Relaxed point defects in BePo (P63mc)

Each is one defect in a periodic cell, named by the atoms that it adds and removes. Nearby atoms may have rearranged, and its site needn't be the most stable one. Unless it was free, the lattice is the bulk crystal's, which may come from another functional.

One interstitial H atom (Be24HPo24, charge +1), loosely relaxed in r2SCAN:
49
Lattice="8.273 0 -6.8236 -4.1365 7.1646 -6.8236 4.1365 7.1646 6.8236" pbc="T T T"
Be 4.148 4.801 -10.241
Be 2.029 8.291 -10.196
Po 4.113 4.788 -7.703
Po 2.035 8.345 -7.688
Po 6.173 8.381 -7.683
Be 4.086 9.568 -6.852
Be 2.036 5.952 -6.835
Be 6.169 5.975 -6.846
Be 8.252 9.571 -6.842
Po 4.179 2.431 -4.294
Po 8.191 2.504 -4.347
Po -2.064 5.983 -4.308
Po 2.08 5.962 -4.288
Po 6.193 6.022 -4.296
Po 0.073 9.609 -4.31
Po 4.119 9.565 -4.298
Po 8.284 9.589 -4.297
Po 6.209 13.128 -4.296
H -2.254 9.49 -4.177
Be 2.092 1.237 -3.424
Be 0.012 4.793 -3.428
Be 4.164 4.809 -3.408
Be 8.272 4.884 -3.403
Be -1.98 8.278 -3.35
Be 2.14 8.299 -3.373
Be 6.228 8.397 -3.412
Be 4.137 11.959 -3.422
Po 2.037 1.206 -0.874
Po -0.032 4.802 -0.892
Po 4.114 4.792 -0.87
Po 8.239 4.792 -0.873
Po 2.047 8.36 -0.857
Po 6.181 8.374 -0.873
Po 10.302 8.358 -0.889
Po 4.107 11.942 -0.882
Po -0.024 11.955 -0.876
Be -0.046 2.406 -0.099
Be 4.1 2.4 -0.054
Be 2.035 5.968 -0.013
Be 6.174 5.988 -0.01
Be 10.311 5.974 -0.021
Be 4.112 9.559 -0.01
Be 8.247 9.563 -0.027
Be 2.043 13.142 -0.033
Po 2.077 5.995 2.531
Po 6.224 6.017 2.536
Po 4.149 9.571 2.534
Be 4.159 4.854 3.415
Be 2.079 8.386 3.391

One interstitial H atom (Be24HPo24, charge -1), loosely relaxed in r2SCAN:
49
Lattice="8.273 0 -6.8236 -4.1365 7.1646 -6.8236 4.1365 7.1646 6.8236" pbc="T T T"
H 4.295 7.257 -12.826
Be 4.191 4.834 -10.207
Be 2.137 8.366 -10.213
Po 4.174 4.796 -7.673
Po 2.11 8.332 -7.669
Po 6.251 8.391 -7.641
Be 2.046 5.902 -6.851
Be 6.282 5.983 -6.87
Be 4.176 2.407 -6.833
Be 4.156 9.53 -6.814
Be 0.085 9.597 -6.806
Be 8.368 1.414 -6.516
Be -2.866 6.537 -6.507
Po 4.211 2.421 -4.286
Po 2.122 6.004 -4.286
Po 6.256 6.011 -4.298
Po 0.047 9.585 -4.267
Po 4.193 9.582 -4.268
Po 8.336 9.602 -4.267
Po 6.233 13.142 -4.291
Po 8.336 2.414 -4.212
Po -2.014 6.019 -4.209
Be 2.12 1.225 -3.488
Be 0.081 4.838 -3.357
Be 4.194 4.821 -3.418
Be 8.318 4.832 -3.435
Be 2.13 8.393 -3.411
Be 6.272 8.39 -3.413
Be -2.018 8.391 -3.336
Be 4.224 11.949 -3.33
Po 2.222 1.276 -0.966
Po 0.004 4.733 -0.853
Po 8.204 4.734 -0.886
Po 4.142 4.815 -0.868
Po 10.316 8.297 -0.897
Po 2.113 8.389 -0.87
Po 6.248 8.369 -0.866
Po -0.069 11.941 -0.888
Po 4.106 11.961 -0.835
Be 2.003 5.983 -0.063
Be 10.236 5.906 -0.049
Be 6.194 5.986 -0.003
Be 0.051 9.573 0.013
Be 4.192 9.607 -0.041
Po 2.109 6.007 2.509
Po 6.264 5.983 2.544
Po 4.194 9.605 2.528
Be 4.18 4.824 3.394
Be 2.143 8.388 3.385

One interstitial H atom (Be24HPo24, atomic moments summing to 0.6 μB), loosely relaxed in r2SCAN:
49
Lattice="8.273 0 -6.8236 -4.1365 7.1646 -6.8236 4.1365 7.1646 6.8236" pbc="T T T"
H 5.465 8.897 -10.633
Be 4.183 4.824 -10.237
Po 4.144 4.796 -7.694
Po 2.063 8.37 -7.723
Po 6.247 8.363 -7.671
Be 8.188 2.438 -6.92
Be 4.143 9.561 -6.884
Be 2.067 5.984 -6.847
Be 6.207 5.991 -6.821
Po 7.871 2.654 -4.451
Po 4.05 2.412 -4.285
Po -2.01 5.948 -4.3
Po 2.095 6.01 -4.298
Po 6.173 6.072 -4.279
Po 0.128 9.584 -4.295
Po 4.195 9.62 -4.323
Po 8.301 9.605 -4.289
Po 6.24 13.181 -4.3
Be 0.043 4.777 -3.459
Be 2.027 1.212 -3.384
Be 6.107 1.223 -3.432
Be 4.145 4.808 -3.424
Be 8.24 4.907 -3.429
Be 2.169 8.407 -3.438
Be 6.229 8.447 -3.433
Be 4.172 11.997 -3.442
Be -1.719 8.225 -3.325
Po -0.003 4.818 -0.921
Po 4.136 4.785 -0.876
Po 8.269 4.792 -0.895
Po 2.083 8.374 -0.885
Po 6.188 8.377 -0.89
Po 10.297 8.362 -0.917
Po -0.005 11.953 -0.876
Po 4.139 11.963 -0.892
Po 2.035 1.22 -0.824
Be 4.137 2.393 -0.009
Be 2.065 5.978 -0.026
Be 6.197 5.986 -0.016
Be 10.332 5.983 -0.025
Be 0.013 9.565 -0.001
Be 4.131 9.569 -0.017
Be 8.239 9.563 -0.021
Be 2.063 13.144 -0.015
Po 2.085 5.975 2.52
Po 6.219 6.012 2.536
Po 4.135 9.556 2.53
Be 4.172 4.796 3.403
Be 2.068 8.375 3.371
